Relaxed structures from a DFT study of Zr on C's site in SiC (P63mc)

They can include metastable forms and reference structures, such as a clean host or a free molecule. Learned potentials proposed many of the starting structures, and made any amorphous part.

A periodic cell (C91Si92Zr, charge -1, atomic moments summing to 0.6 μB), relaxed in r2SCAN:
184
Lattice="1.5389 7.9964 10.0772 10.7724 7.9964 0 -9.2335 10.6619 0" pbc="T T T"
Si -3.078 5.333 0.006
Si 0.001 5.323 0.005
Si 3.083 5.33 0.007
Si 6.157 5.334 0.007
Si -1.536 7.995 0.001
Si 1.535 7.994 0
Si -3.077 10.669 0.003
Si -0.002 10.664 -0.001
Si -4.617 13.326 0.007
Si -1.533 13.336 0.004
Si 4.629 13.319 0.003
Si 0.005 16.022 0.008
C -4.519 7.941 1.841
C -6.146 10.686 1.833
Zr 1.936 17.78 1.811
C 1.545 2.678 1.878
C 0.002 5.318 1.889
C 3.08 5.331 1.891
C -1.514 7.991 1.887
C 1.529 7.99 1.884
C 4.57 7.995 1.884
C 7.549 8.023 1.876
C 9.227 10.636 1.88
C -3.058 10.659 1.886
C 0.004 10.655 1.884
C 3.077 10.656 1.883
C 6.151 10.653 1.885
C -4.617 13.32 1.893
C -1.532 13.336 1.889
C 1.539 13.303 1.884
C 4.65 13.286 1.888
C 7.715 13.297 1.892
C 3.15 15.813 1.863
C -3.078 15.988 1.893
C 0.027 16.016 1.909
Si -1.525 4.404 2.519
Si 1.54 4.426 2.516
Si -3.033 7.077 2.503
Si 0.004 7.094 2.516
Si 3.056 7.102 2.515
Si 6.085 7.104 2.518
Si -4.588 9.718 2.528
Si -1.531 9.768 2.514
Si 1.539 9.768 2.51
Si 4.611 9.768 2.512
Si 7.681 9.776 2.517
Si -6.177 12.427 2.506
Si -3.075 12.434 2.517
Si 0 12.431 2.512
Si 3.093 12.432 2.512
Si 6.171 12.415 2.52
Si -4.618 15.094 2.518
Si -1.52 15.117 2.527
Si 1.562 15.056 2.546
Si 4.72 15.059 2.54
Si 1.545 20.31 2.473
Si -0.268 17.82 2.647
Si 3.976 17.255 2.901
C 1.539 4.435 4.414
C -0.003 7.098 4.409
C 3.068 7.103 4.408
C -4.58 9.782 4.442
C -1.53 9.769 4.407
C 1.54 9.771 4.401
C 4.615 9.771 4.407
C 7.692 9.764 4.419
C -6.164 12.428 4.411
C -3.075 12.438 4.414
C -0.001 12.44 4.403
C 3.08 12.441 4.405
C 6.164 12.426 4.418
C 9.238 12.429 4.417
C -4.621 15.098 4.413
C -1.544 15.097 4.418
C 1.531 15.095 4.435
C 4.635 15.064 4.448
C 7.701 15.091 4.401
C -3.1 17.763 4.411
C 1.53 20.44 4.424
C -0.08 17.748 4.512
C 3.076 17.732 4.456
Si 0.004 5.323 5.039
Si -1.544 7.987 5.019
Si 1.531 7.992 5.021
Si 4.607 7.991 5.025
Si 0.004 10.666 5.018
Si 3.076 10.668 5.016
Si 6.157 10.655 5.038
Si 9.241 10.654 5.042
Si -4.622 13.319 5.029
Si -1.539 13.324 5.036
Si 1.538 13.316 5.043
Si 7.703 13.319 5.037
Si -6.161 15.987 5.035
Si -3.084 15.986 5.036
Si 6.169 15.986 5.045
Si 1.509 18.66 5.007
Si 3.061 21.314 5.032
Si -3.054 10.668 5.051
Si 4.625 13.301 5.058
Si 3.075 15.944 5.095
Si -0.02 15.978 5.07
Si -1.583 18.661 5.083
Si 4.637 18.67 5.079
C 1.532 8.01 6.906
C -3.068 10.669 6.937
C -0.001 10.682 6.894
C 3.079 10.684 6.892
C 6.155 10.663 6.926
C -4.615 13.324 6.917
C -1.536 13.329 6.924
C 1.54 13.324 6.931
C 4.621 13.32 6.942
C 7.697 13.327 6.931
C 10.781 13.336 6.936
C -6.154 15.995 6.925
C -3.074 15.993 6.922
C -0.001 15.982 6.948
C 6.158 15.991 6.932
C 9.217 15.987 6.899
C 1.538 18.649 6.917
C -4.611 18.658 6.902
C 4.621 18.659 6.949
C 0 21.328 6.936
C 3.079 21.323 6.926
C 3.078 15.977 6.961
C -1.554 18.669 6.954
Si -0.037 8.911 7.492
Si 3.095 8.912 7.492
Si 1.539 11.548 7.549
Si -4.613 16.884 7.546
Si 4.618 22.206 7.548
Si 4.619 11.549 7.561
Si 7.695 11.549 7.563
Si -1.536 11.557 7.561
Si -3.077 14.214 7.552
Si 0.001 14.21 7.569
Si 3.08 14.201 7.576
Si 6.159 14.216 7.564
Si 9.236 14.22 7.556
Si -7.683 16.896 7.568
Si -1.538 16.885 7.562
Si 1.535 16.881 7.566
Si 4.62 16.876 7.566
Si 7.692 16.886 7.555
Si 0.002 19.549 7.559
Si 3.069 19.547 7.557
Si 6.163 19.55 7.564
Si -3.085 19.555 7.57
Si 1.544 22.217 7.562
C 3.118 8.948 9.339
C 10.675 16.951 9.345
C 1.536 11.548 9.445
C -3.075 14.211 9.441
C -4.595 16.878 9.437
C -1.525 16.89 9.447
C 7.677 16.885 9.445
C 3.074 19.548 9.45
C 4.626 22.192 9.436
C -1.549 11.566 9.451
C 4.626 11.56 9.45
C 0.003 14.212 9.46
C 3.079 14.21 9.463
C 6.159 14.219 9.457
C 9.235 14.229 9.456
C 1.539 16.883 9.456
C 4.61 16.882 9.454
C -3.082 19.548 9.454
C 6.155 19.544 9.452
C 0.003 19.555 9.453
C -1.536 22.217 9.457
C 1.547 22.23 9.46
C 3.099 24.905 9.471
Si 1.488 8.191 9.848
Si -0.019 10.68 10.075
Si 3.09 10.676 10.074
Si -3.046 15.984 10.064
Si 6.144 15.995 10.076
Si 9.214 16.006 10.07
Si -4.641 18.662 10.053
Si 4.613 18.66 10.074
Si 7.691 18.659 10.076
Si 3.081 21.325 10.074
Si 4.664 23.958 10.054

A periodic cell (C91Si92Zr, charge +1, atomic moments summing to 0.6 μB), relaxed in r2SCAN:
184
Lattice="1.5389 7.9964 10.0772 10.7724 7.9964 0 -9.2335 10.6619 0" pbc="T T T"
Si -1.53 2.686 0.013
Si -3.084 5.336 0.003
Si -0.009 5.343 0.005
Si 3.079 5.338 0.007
Si 6.153 5.333 0.006
Si -1.542 7.997 0.005
Si 1.536 7.996 0.007
Si 4.615 7.996 0.009
Si 7.698 7.989 0.013
Si -3.073 10.659 0.004
Si 0 10.661 0.008
Si 3.076 10.66 0.009
Si 6.156 10.658 0.007
Si -4.622 13.327 0.006
Si -1.544 13.328 0.01
Si 1.538 13.328 0.009
Si 4.623 13.32 0.009
Si -0.005 15.999 0.018
Si 3.104 15.994 0.016
Zr 2.076 18.967 1.142
C 1.498 2.632 1.867
C -0.019 5.332 1.894
C 3.065 5.318 1.893
C -4.633 7.995 1.886
C -1.548 7.995 1.895
C 1.53 7.99 1.897
C 4.605 7.984 1.895
C 7.684 8.004 1.885
C -6.208 10.649 1.868
C -3.101 10.655 1.889
C -0.012 10.654 1.896
C 3.065 10.651 1.896
C 6.142 10.655 1.89
C 9.162 10.736 1.903
C -4.64 13.314 1.892
C -1.555 13.318 1.892
C 1.53 13.31 1.89
C 4.623 13.294 1.89
C 7.666 13.355 1.888
C 3.107 15.898 1.904
C -3.078 15.987 1.886
C 0.003 15.974 1.891
Si 1.515 4.423 2.506
Si -1.584 4.484 2.525
Si -3.096 7.12 2.517
Si -0.008 7.109 2.52
Si 3.067 7.1 2.518
Si 6.166 7.105 2.507
Si -4.649 9.768 2.511
Si -1.556 9.771 2.518
Si 1.528 9.764 2.519
Si 4.609 9.766 2.512
Si 7.672 9.772 2.522
Si -6.183 12.426 2.536
Si -3.091 12.431 2.519
Si -0.012 12.434 2.514
Si 3.072 12.432 2.512
Si 6.151 12.426 2.52
Si -4.619 15.097 2.513
Si -1.533 15.102 2.516
Si 1.531 15.081 2.524
Si 4.632 15.053 2.527
Si 0.089 17.818 2.489
Si 10.64 9.936 2.735
Si 3.155 17.577 2.736
C 1.536 4.438 4.406
C -0.007 7.106 4.429
C 3.075 7.107 4.427
C -4.623 9.777 4.411
C -1.547 9.774 4.411
C 1.533 9.769 4.428
C 4.616 9.772 4.404
C 7.694 9.774 4.422
C -6.174 12.431 4.43
C -3.083 12.438 4.414
C -0.003 12.445 4.406
C 3.074 12.449 4.401
C 6.152 12.434 4.417
C 9.211 12.448 4.419
C -4.609 15.098 4.404
C -1.529 15.105 4.41
C 1.544 15.106 4.422
C 4.618 15.092 4.424
C 7.678 15.106 4.411
C -3.06 17.763 4.395
C 0.017 17.777 4.422
C 3.113 17.733 4.559
C 1.521 20.487 4.558
Si -0.015 5.316 5.018
Si -1.563 7.996 5.016
Si 1.531 7.991 5.019
Si 4.644 7.989 4.996
Si -3.085 10.664 5.035
Si -0.013 10.676 5.011
Si 3.081 10.682 5
Si 6.155 10.659 5.035
Si -4.62 13.322 5.038
Si -1.542 13.333 5.033
Si 1.535 13.333 5.034
Si 4.617 13.323 5.041
Si 7.678 13.334 5.044
Si -6.146 15.977 5.009
Si -3.065 15.99 5.025
Si 0.006 16.005 5.036
Si 6.144 15.997 5.041
Si -1.521 18.652 5.03
Si 9.199 10.686 5.097
Si 3.084 15.955 5.1
Si 1.54 18.659 5.065
Si 4.634 18.656 5.087
Si 3.082 21.339 5.084
C -3.079 10.663 6.928
C -0.013 10.698 6.895
C 3.083 10.706 6.875
C 6.153 10.664 6.926
C -4.61 13.322 6.929
C -1.54 13.336 6.924
C 1.537 13.331 6.924
C 4.615 13.334 6.93
C 7.686 13.331 6.934
C 10.749 13.3 6.905
C -6.128 15.965 6.895
C -3.071 15.992 6.916
C 0.003 15.993 6.931
C 6.144 15.998 6.93
C 9.198 15.985 6.902
C -4.573 18.644 6.871
C -1.529 18.655 6.926
C 1.532 7.991 7.011
C 3.075 15.975 6.97
C 1.541 18.658 6.955
C 4.627 18.663 6.961
C -0.024 21.328 6.968
C 3.088 21.329 6.961
Si 3.217 8.965 7.427
Si -0.138 8.969 7.484
Si 1.533 11.567 7.542
Si -7.689 16.72 7.485
Si -4.6 16.872 7.537
Si -3.051 19.55 7.547
Si -1.556 11.573 7.56
Si 4.629 11.57 7.551
Si 7.681 11.556 7.581
Si -3.076 14.22 7.556
Si -0.002 14.222 7.56
Si 3.074 14.208 7.581
Si 6.149 14.224 7.565
Si 9.222 14.211 7.559
Si -1.532 16.88 7.557
Si 1.535 16.88 7.576
Si 4.611 16.881 7.578
Si 7.668 16.887 7.563
Si 0.001 19.541 7.574
Si 3.079 19.544 7.578
Si 6.161 19.547 7.575
Si 1.527 22.19 7.577
Si 4.635 22.191 7.576
Si 1.536 7.996 8.95
C 3.168 8.938 9.264
C 1.532 11.565 9.436
C 4.621 11.562 9.447
C -3.08 14.214 9.449
C 9.24 14.219 9.45
C -4.606 16.873 9.431
C 10.756 16.908 9.396
C -3.065 19.549 9.445
C 3.093 24.851 9.398
C -1.538 11.551 9.455
C -0.006 14.219 9.456
C 3.075 14.211 9.469
C 6.155 14.22 9.457
C -1.539 16.881 9.454
C 1.536 16.879 9.467
C 4.615 16.88 9.466
C 7.698 16.879 9.453
C 0 19.547 9.464
C 3.078 19.547 9.466
C 6.159 19.544 9.462
C -1.548 22.216 9.467
C 1.537 22.218 9.462
C 4.623 22.215 9.465
Si 3.074 10.701 10.031
Si -4.584 18.639 10.03
Si -3.071 15.985 10.075

A periodic cell (C91Si92Zr, charge +3, atomic moments summing to 0.6 μB), relaxed in r2SCAN:
184
Lattice="1.5389 7.9964 10.0772 10.7724 7.9964 0 -9.2335 10.6619 0" pbc="T T T"
Si -1.536 2.681 0.007
Si -3.076 5.328 0.006
Si -0.002 5.331 0.013
Si 3.08 5.329 0.014
Si 6.149 5.326 0.005
Si -4.592 7.982 -0.001
Si -1.532 7.99 0.013
Si 1.54 7.99 0.018
Si 4.612 7.99 0.016
Si 7.68 7.98 0.006
Si -3.059 10.656 0.008
Si 0.006 10.659 0.017
Si 3.08 10.66 0.018
Si 6.157 10.657 0.013
Si -4.613 13.33 0.011
Si -1.54 13.325 0.009
Si 1.538 13.324 0.013
Si 4.63 13.318 0.01
Zr 2.086 18.377 1.072
C 1.527 2.623 1.882
C -0.008 5.318 1.901
C 3.077 5.317 1.9
C -4.618 7.998 1.888
C -1.54 7.991 1.901
C 1.534 7.989 1.906
C 4.604 7.989 1.902
C 7.668 8.009 1.889
C -6.18 10.65 1.882
C -3.074 10.665 1.893
C 0.002 10.663 1.903
C 3.071 10.662 1.904
C 6.141 10.664 1.896
C 9.199 10.674 1.892
C -4.621 13.315 1.896
C -1.535 13.332 1.893
C 1.542 13.341 1.896
C 4.61 13.331 1.893
C 7.681 13.33 1.891
C -3.073 15.991 1.889
C 0.019 16.01 1.883
C 3.068 16.03 1.882
Si 1.531 4.432 2.522
Si -1.56 4.451 2.525
Si -3.079 7.103 2.523
Si -0.002 7.101 2.526
Si 3.067 7.1 2.527
Si 6.141 7.103 2.522
Si -4.587 9.763 2.525
Si -1.535 9.77 2.525
Si 1.536 9.768 2.526
Si 4.608 9.771 2.524
Si 7.667 9.781 2.53
Si -6.154 12.439 2.544
Si -3.071 12.441 2.528
Si 0.002 12.444 2.523
Si 3.074 12.441 2.525
Si 6.149 12.438 2.528
Si -4.611 15.096 2.521
Si -1.539 15.107 2.525
Si 1.534 15.105 2.544
Si 4.637 15.09 2.525
Si 10.705 9.813 2.598
Si -0.057 17.796 2.586
Si 3.358 17.611 2.888
C 1.538 4.425 4.413
C -0.005 7.099 4.434
C 3.075 7.102 4.437
C -4.611 9.775 4.422
C -1.538 9.771 4.417
C 1.538 9.771 4.435
C 4.617 9.772 4.416
C 7.691 9.768 4.423
C -6.155 12.425 4.434
C -3.071 12.437 4.419
C 0.005 12.45 4.412
C 3.077 12.448 4.414
C 6.151 12.434 4.42
C 9.22 12.426 4.414
C -4.602 15.095 4.41
C -1.523 15.106 4.414
C 1.551 15.115 4.434
C 4.614 15.101 4.422
C 7.683 15.097 4.413
C -3.065 17.762 4.411
C 0.003 17.77 4.456
C 1.533 20.434 4.463
C 3.131 17.741 4.639
Si -0.014 5.306 5.015
Si -1.561 7.991 5.015
Si 1.531 7.994 5.011
Si 4.636 7.992 5.011
Si -3.069 10.665 5.046
Si -0.007 10.679 5.014
Si 3.084 10.678 5.014
Si 6.155 10.66 5.042
Si -4.606 13.323 5.045
Si -1.535 13.331 5.041
Si 1.54 13.329 5.047
Si 4.619 13.321 5.046
Si 7.685 13.321 5.042
Si -6.143 15.97 5.01
Si -3.063 15.987 5.035
Si 6.154 15.99 5.049
Si 9.217 10.658 5.064
Si 3.09 15.939 5.136
Si 0.005 15.989 5.064
Si -1.541 18.66 5.059
Si 1.535 18.658 5.09
Si 4.672 18.673 5.135
Si 3.081 21.315 5.06
C -3.075 10.661 6.936
C -0.011 10.702 6.901
C 3.087 10.696 6.901
C 6.157 10.66 6.932
C -4.604 13.32 6.934
C -1.536 13.336 6.929
C 1.542 13.327 6.936
C 4.618 13.33 6.936
C 7.69 13.324 6.93
C 10.748 13.297 6.901
C -6.126 15.963 6.898
C -3.065 15.989 6.923
C 0.007 15.988 6.945
C 6.144 15.991 6.936
C 9.191 15.98 6.901
C -4.577 18.646 6.897
C -1.529 18.654 6.942
C -0.009 21.316 6.945
C 3.083 21.317 6.944
C 1.531 7.998 7.006
C 3.08 15.969 6.992
C 1.544 18.654 6.964
C 4.639 18.664 6.991
Si -0.161 8.976 7.464
Si 3.216 8.961 7.455
Si -7.692 16.722 7.459
Si -4.593 16.868 7.534
Si 7.692 11.549 7.57
Si -1.555 11.574 7.564
Si 1.538 11.563 7.556
Si 4.635 11.567 7.562
Si -3.07 14.216 7.562
Si 0.003 14.215 7.573
Si 3.079 14.199 7.596
Si 6.153 14.215 7.568
Si 9.219 14.205 7.553
Si -1.529 16.877 7.568
Si 1.539 16.875 7.591
Si 4.618 16.876 7.594
Si 7.664 16.884 7.566
Si 0.005 19.541 7.58
Si 3.083 19.543 7.588
Si 6.173 19.55 7.591
Si -3.047 19.551 7.557
Si 1.53 22.184 7.564
Si 4.633 22.182 7.558
Si 1.49 8.025 8.897
C 3.115 8.895 9.352
C 9.235 14.215 9.446
C -4.595 16.87 9.43
C 10.744 16.896 9.405
C 3.085 24.848 9.363
C -1.536 11.545 9.457
C 1.538 11.544 9.451
C 4.618 11.544 9.458
C -3.074 14.211 9.456
C 0.002 14.21 9.465
C 3.079 14.203 9.48
C 6.155 14.213 9.461
C -1.53 16.879 9.462
C 1.542 16.878 9.478
C 4.618 16.878 9.478
C 7.695 16.875 9.46
C -3.06 19.549 9.455
C 0.008 19.547 9.468
C 3.082 19.549 9.475
C 6.164 19.545 9.475
C -1.539 22.21 9.461
C 1.542 22.214 9.457
C 4.624 22.2 9.456
Si -4.556 18.634 10.032
Si 4.665 23.956 10.036
Si 3.074 10.682 10.064
Si 1.517 23.981 10.068

A periodic cell (C47Si48Zr, charge -1, atomic moments summing to 0.6 μB), relaxed in r2SCAN:
96
Lattice="0 0 10.0772 9.2335 5.3309 0 0 10.6619 0" pbc="T T T"
Si 0.022 5.336 0.001
Si 6.194 5.342 0.007
Si 4.639 8.001 -0.001
Si 7.732 13.341 0.007
Si 0.037 10.676 0.11
C 1.622 2.783 1.842
C 3.226 10.662 1.842
C 4.555 13.281 1.825
C 3.123 5.335 1.876
C 0.039 5.354 1.886
C 6.171 5.384 1.871
C 1.644 7.892 1.859
C 4.665 8.005 1.885
C 7.662 8.124 1.857
C 6.187 10.685 1.875
C 7.757 13.298 1.871
Si 0.05 2.059 2.394
Si 1.811 9.664 2.393
Si 4.605 4.384 2.524
Si 1.584 4.502 2.507
Si 0.045 7.125 2.514
Si 3.156 7.072 2.51
Si 6.2 7.123 2.515
Si 4.697 9.77 2.506
Si 7.71 9.845 2.509
Si 3.064 12.422 2.476
Si 6.108 12.444 2.524
Zr 8.831 15.757 2.677
Si 6.815 14.586 2.889
C 1.531 4.434 4.404
C 4.571 4.44 4.436
C -0.001 7.101 4.418
C 3.083 7.097 4.406
C 6.157 7.097 4.418
C 9.21 7.077 4.355
C 1.507 9.757 4.354
C 4.612 9.757 4.403
C 7.696 9.771 4.405
C 3.066 12.423 4.378
C 6.139 12.386 4.436
C 7.602 15.042 4.569
Si 1.529 2.642 5.002
Si -0.001 5.321 5.031
Si 3.054 5.33 5.046
Si 1.54 7.988 5.019
Si 4.616 7.987 5.03
Si 7.695 7.989 5.019
Si 6.15 10.627 5.046
Si 3.059 10.652 5.001
Si 4.606 13.311 5.032
Si 6.096 5.337 5.112
Si 7.678 13.259 5.112
Si 9.222 15.978 5.127
C 1.541 2.657 6.897
C 0.005 5.325 6.919
C 3.076 5.335 6.925
C 1.548 7.991 6.909
C 4.621 7.99 6.918
C 7.702 7.993 6.909
C 6.165 10.645 6.924
C 3.078 10.655 6.897
C 4.619 13.319 6.918
C 6.14 5.334 6.971
C 0.006 10.657 6.969
C 7.697 13.298 6.971
Si 0.009 3.549 7.544
Si 3.082 3.556 7.537
Si 3.086 8.881 7.544
Si 4.628 11.539 7.536
Si 1.544 6.215 7.554
Si 4.609 6.225 7.581
Si 7.692 6.229 7.58
Si 0.015 8.864 7.581
Si 6.162 8.877 7.552
Si 7.702 11.526 7.581
Si 1.559 11.553 7.571
Si 6.157 14.207 7.579
C 0.02 3.56 9.437
C 3.103 3.571 9.414
C 1.559 6.211 9.437
C 7.714 6.238 9.444
C 0.034 8.88 9.444
C 3.1 8.886 9.437
C 6.166 8.893 9.436
C 4.65 11.551 9.414
C 4.635 6.227 9.461
C 7.717 11.549 9.46
C 1.577 11.564 9.453
C 6.174 14.216 9.468
Si 1.576 2.685 10.046
Si 3.12 10.671 10.045
Si 3.102 5.333 10.071
Si 1.563 7.981 10.06
Si 7.701 8.013 10.058
Si 6.176 10.669 10.07
Si 4.614 13.318 10.054

A periodic cell (C47Si48Zr, charge +4), relaxed in HSE06:
96
Lattice="0 0 10.0772 9.2335 5.3309 0 0 10.6619 0" pbc="T T T"
Si 1.536 2.688 0.023
Si 4.599 2.655 0.015
Si 0.009 5.335 0.021
Si 3.063 5.34 0.018
Si 4.625 8.002 0.021
Si 3.095 10.648 0.023
Si 6.155 10.644 0.018
Zr 8.681 15.672 1.053
C 1.585 2.689 1.913
C 4.638 2.678 1.897
C 0.019 5.348 1.905
C 6.207 5.323 1.892
C 3.079 5.372 1.898
C 7.756 7.899 1.892
C 4.641 8.005 1.904
C 1.485 8.101 1.893
C 6.19 10.641 1.897
C 3.119 10.691 1.913
C 7.712 13.374 1.892
Si 3.119 1.801 2.546
Si 4.601 4.448 2.524
Si 1.56 4.477 2.542
Si 3.092 7.15 2.536
Si 4.657 9.774 2.542
Si 7.738 9.763 2.536
Si 6.152 12.421 2.524
Si 0.002 7.121 2.554
Si 6.169 7.104 2.553
Si 0.119 1.839 2.655
Si 1.654 9.843 2.658
Si 7.423 14.946 2.896
C 3.091 1.785 4.433
C 4.614 4.447 4.415
C 1.545 4.455 4.424
C 3.083 7.12 4.416
C 6.164 7.102 4.438
C 4.63 9.773 4.424
C 7.708 9.772 4.416
C 6.159 12.434 4.415
C 9.232 12.449 4.438
C 0.021 1.785 4.5
C 1.557 9.788 4.501
C 7.658 4.421 4.656
Si 3.077 5.343 5.046
Si 1.554 7.98 5.049
Si 7.688 8.017 5.049
Si 6.166 10.655 5.046
Si 0.015 0.009 5.078
Si 1.578 2.698 5.059
Si 4.626 2.67 5.051
Si 0.009 5.329 5.053
Si 6.09 5.351 5.108
Si 4.62 8.005 5.053
Si 3.125 10.679 5.059
Si 7.68 13.26 5.108
C 1.564 2.712 6.933
C 4.62 2.667 6.938
C 0.006 5.328 6.941
C 3.079 5.34 6.936
C 1.566 7.976 6.927
C 4.617 8.003 6.941
C 7.691 8.03 6.927
C 3.131 10.659 6.933
C 6.165 10.658 6.936
C 0.011 0.007 7.031
C 6.1 5.33 6.962
C 7.666 13.279 6.962
Si 1.716 0.99 7.492
Si 7.553 6.3 7.483
Si 0 8.722 7.484
Si 6.138 3.543 7.569
Si 0.009 3.567 7.574
Si 3.106 3.584 7.58
Si 1.546 6.2 7.575
Si 4.579 6.242 7.585
Si 3.094 8.886 7.574
Si 6.143 8.9 7.575
Si 7.696 11.505 7.585
Si 4.657 11.559 7.58
Si 0.057 0.033 8.889
C 1.558 0.899 9.448
C 7.675 6.214 9.387
C 9.219 14.201 9.386
C 6.138 3.543 9.454
C 0.008 3.556 9.467
C 3.076 3.559 9.473
C 1.534 6.236 9.472
C 4.598 6.231 9.475
C 3.083 8.891 9.467
C 6.167 8.872 9.47
C 4.62 11.545 9.473
C 7.695 11.527 9.476
Si 6.09 5.307 10.043
Si 7.641 13.282 10.043
Si 1.559 8.007 10.071
Si 7.714 8.008 10.07

A periodic cell (C47Si48Zr, charge +3, net moment 1 μB), relaxed in HSE06:
96
Lattice="0 0 10.0772 9.2335 5.3309 0 0 10.6619 0" pbc="T T T"
Si 1.526 2.688 0.004
Si 4.609 2.675 0.023
Si 3.077 5.324 0.02
Si 6.139 5.318 0.023
Si 4.63 7.988 0.015
Si 7.696 8.019 0.022
Si 6.164 10.666 0.021
Si 9.222 10.666 0.023
Si 7.668 13.328 0.009
Zr 0.55 10.376 1.09
C 1.51 2.634 1.9
C 4.593 2.672 1.905
C 3.045 5.332 1.898
C 6.118 5.347 1.908
C 1.508 8.05 1.897
C 4.593 8.006 1.898
C 7.655 8.021 1.908
C 3.025 10.655 1.897
C 6.14 10.681 1.9
C 9.217 10.673 1.905
C 7.695 13.351 1.9
Si 3.062 1.785 2.549
Si 1.512 4.445 2.53
Si 4.584 4.447 2.535
Si 3.074 7.098 2.523
Si 6.124 7.12 2.535
Si 4.624 9.774 2.522
Si 7.671 9.798 2.536
Si 9.212 12.444 2.548
Si 6.134 12.456 2.532
Si 7.632 4.476 2.595
Si 9.156 7.152 2.609
Si 1.804 9.621 2.916
C 3.068 1.771 4.437
C 1.528 4.446 4.416
C 4.602 4.441 4.422
C 3.072 7.104 4.416
C 6.144 7.113 4.425
C 4.618 9.776 4.415
C 7.688 9.785 4.422
C 6.144 12.444 4.418
C 9.232 12.448 4.438
C 7.68 4.448 4.477
C 9.219 7.115 4.484
C 1.579 9.75 4.677
Si 1.541 2.687 5.041
Si 4.614 2.672 5.049
Si 3.07 5.325 5.044
Si 6.12 5.339 5.04
Si 4.61 7.999 5.046
Si 7.666 8.023 5.043
Si 6.155 10.671 5.045
Si 9.226 10.66 5.049
Si 7.676 13.315 5.04
Si 9.214 5.339 5.066
Si 1.551 7.928 5.113
Si 3.144 10.684 5.112
C 1.543 2.704 6.921
C 4.615 2.672 6.939
C 3.069 5.33 6.935
C 6.104 5.327 6.921
C 4.611 7.999 6.935
C 7.67 8.043 6.923
C 6.152 10.67 6.936
C 9.227 10.659 6.939
C 7.664 13.305 6.922
C 9.217 5.339 7.042
C 1.561 7.949 6.968
C 3.132 10.665 6.966
Si 1.675 0.974 7.488
Si 7.523 6.319 7.488
Si 9.227 14.059 7.492
Si 3.092 3.571 7.573
Si 6.142 3.556 7.572
Si 1.538 6.178 7.59
Si 4.582 6.228 7.576
Si 3.092 8.877 7.573
Si 6.13 8.912 7.576
Si 9.226 8.897 7.571
Si 7.687 11.531 7.574
Si 4.654 11.574 7.589
Si 9.175 5.366 8.921
C 7.664 6.24 9.432
C 0.002 8.87 9.394
C 1.563 11.561 9.382
C 3.072 3.551 9.467
C 6.152 3.56 9.464
C 1.536 6.205 9.478
C 4.614 6.216 9.469
C 3.093 8.878 9.458
C 6.157 8.891 9.469
C 9.229 8.888 9.464
C 4.634 11.564 9.478
C 7.696 11.559 9.467
Si 3.131 10.645 10.049
Si 1.577 7.967 10.053

A periodic cell (C47Si48Zr, charge +2), relaxed in HSE06:
96
Lattice="0 0 10.0772 9.2335 5.3309 0 0 10.6619 0" pbc="T T T"
Si 4.609 2.677 0.025
Si 3.076 5.338 0.022
Si 6.149 5.321 0.029
Si 1.557 8.006 0
Si 4.624 7.986 0.016
Si 7.69 8.027 0.024
Si 6.159 10.668 0.026
Si 9.223 10.672 0.025
Si 7.666 13.326 0.032
Zr 0.573 10.593 1.153
C 1.511 2.626 1.887
C 4.588 2.663 1.903
C 3.053 5.325 1.898
C 6.139 5.329 1.905
C 1.503 8.026 1.908
C 4.591 7.986 1.898
C 7.634 8.048 1.907
C 3.045 10.642 1.901
C 6.122 10.665 1.902
C 9.218 10.659 1.905
C 7.653 13.276 1.91
Si 3.061 1.775 2.544
Si 1.516 4.431 2.522
Si 4.603 4.439 2.531
Si 3.07 7.089 2.526
Si 6.132 7.101 2.529
Si 4.62 9.755 2.521
Si 7.66 9.803 2.536
Si 6.12 12.429 2.534
Si 9.195 12.43 2.543
Si 7.722 15.085 2.526
Si 9.128 7.18 2.631
Si 1.756 9.616 2.898
C 1.531 4.442 4.411
C 4.605 4.437 4.421
C 3.071 7.1 4.423
C 6.147 7.107 4.424
C 4.622 9.769 4.417
C 7.686 9.786 4.425
C 3.066 12.428 4.435
C 6.14 12.436 4.425
C 9.232 12.44 4.438
C 9.215 7.125 4.508
C 7.69 15.098 4.46
C 1.583 9.743 4.669
Si 1.539 2.687 5.041
Si 4.614 2.668 5.048
Si 3.073 5.321 5.042
Si 6.137 5.326 5.025
Si 4.613 7.992 5.045
Si 7.664 8.025 5.05
Si 6.155 10.668 5.049
Si 9.228 10.657 5.047
Si 7.677 13.317 5.035
Si 9.213 5.332 5.052
Si 1.547 7.93 5.115
Si 3.142 10.672 5.101
C 1.546 2.707 6.917
C 4.615 2.672 6.94
C 3.067 5.333 6.936
C 6.112 5.326 6.915
C 4.611 7.997 6.935
C 7.667 8.042 6.926
C 6.15 10.669 6.939
C 9.23 10.66 6.94
C 7.666 13.304 6.925
C 9.219 5.338 7.048
C 1.554 7.953 6.972
C 3.136 10.663 6.952
Si 1.675 0.97 7.472
Si 7.534 6.315 7.493
Si 9.222 14.069 7.509
Si 3.093 3.574 7.571
Si 6.146 3.556 7.574
Si 1.536 6.186 7.597
Si 4.588 6.224 7.572
Si 3.09 8.877 7.572
Si 6.13 8.911 7.579
Si 9.225 8.897 7.568
Si 7.687 11.53 7.575
Si 4.65 11.573 7.588
Si 9.185 5.374 8.95
C 1.588 0.921 9.339
C 7.66 6.257 9.424
C 9.221 14.22 9.424
C 3.077 3.564 9.463
C 6.152 3.561 9.466
C 1.532 6.226 9.486
C 4.616 6.218 9.464
C 3.091 8.879 9.455
C 6.149 8.895 9.469
C 9.227 8.895 9.46
C 4.631 11.567 9.476
C 7.694 11.555 9.465
Si 3.128 10.642 10.049
Si 1.534 2.699 10.065
